Monoclinic Mg2Hg2RhNi from first principles

Mg2Hg2RhNi was derived from Mg4RhNi (I422; itself a constructed crystal) by replacing 50% of the Mg by Hg in an ordered pattern.

How was it computed?
We optimised the atoms and lattice with plane-wave PBEsol in our DFT code, keeping the symmetry. For comparison we relaxed it with the hybrid HSE06 (our DFT code) and the machine-learned potential PET-OMat-S.

Computing times, on virtual CPUs of a shared AMD EPYC server
Method | k-points | One run
PBEsol (our DFT code) | 9×9×9 | 2.9 min on 1 CPU
r2SCAN (our DFT code) | 9×9×9 | 2.6 min on 1 CPU
OFR2 (VASP) | 9×9×9 | not given
HSE06 (our DFT code) | 7×7×7 | 2.1 min on 6 CPUs
HISS (our DFT code) | 7×7×7 | 2 min on 6 CPUs
PET-OMat-S | n/a | under 1 s on 1 CPU
One run is the wall time to compute the 6-atom cell from scratch, at fixed geometry with those k-points, plus any analysis of its bands, orbitals and charges, which differs between methods.

The relaxed crystal lies within 0.1 Å of the higher symmetry C2/m. In a test of crystals so near a higher symmetry, about one in twenty had stopped over 1 meV per atom short of its minimum. The properties listed below are for a state with no moment on Ni. HSE06 tends to make a metal's bands too wide and its moments too large, so a GGA is often nearer to measurement. The density of states is a broadened average over interpolated bands, and can be 20% or more from the value at the Fermi level itself.

Where are the atoms?
The crystal is monoclinic (C2). Its primitive cell in extended XYZ format, in Å:
6
Lattice="-3.1499 3.2928 2.9304 2.9877 -3.2928 2.7477 3.1499 3.2928 -2.9304" pbc="T T T"
Hg 1.487 4.933 1.374
Hg 1.5 1.64 1.374
Mg -1.566 1.654 1.466
Mg 4.553 -1.638 1.282
Ni 0 6.585 0
Rh 3.069 3.292 -0.091

What does the calculation predict?
Formation energy (eV/atom): PBEsol gives −0.209, HSE06 gives −0.277, PET-OMat-S gives −0.194
Volume per atom (Å³): PBEsol gives 19.11, HSE06 gives 19.47, PET-OMat-S gives 20.02
Bulk modulus (GPa): PET-OMat-S gives 78
Density of states within 0.4 eV of E_F (states/eV per atom): PBEsol gives 0.44, HSE06 gives 0.30
Shear modulus (GPa): PET-OMat-S gives 38
Debye temperature from elasticity (K): PET-OMat-S gives 261

It has no band gap in PBEsol. It has none in HSE06 or HISS either.

What is known of its stability?
At 0 K, PBEsol finds a vibration that is very soft or unstable, though r2SCAN in our DFT code finds no imaginary vibration at the zone centre. Its PBEsol energy of mixing from Mg4RhNi and Hg4RhNi in the I422 structure is −72 meV/atom.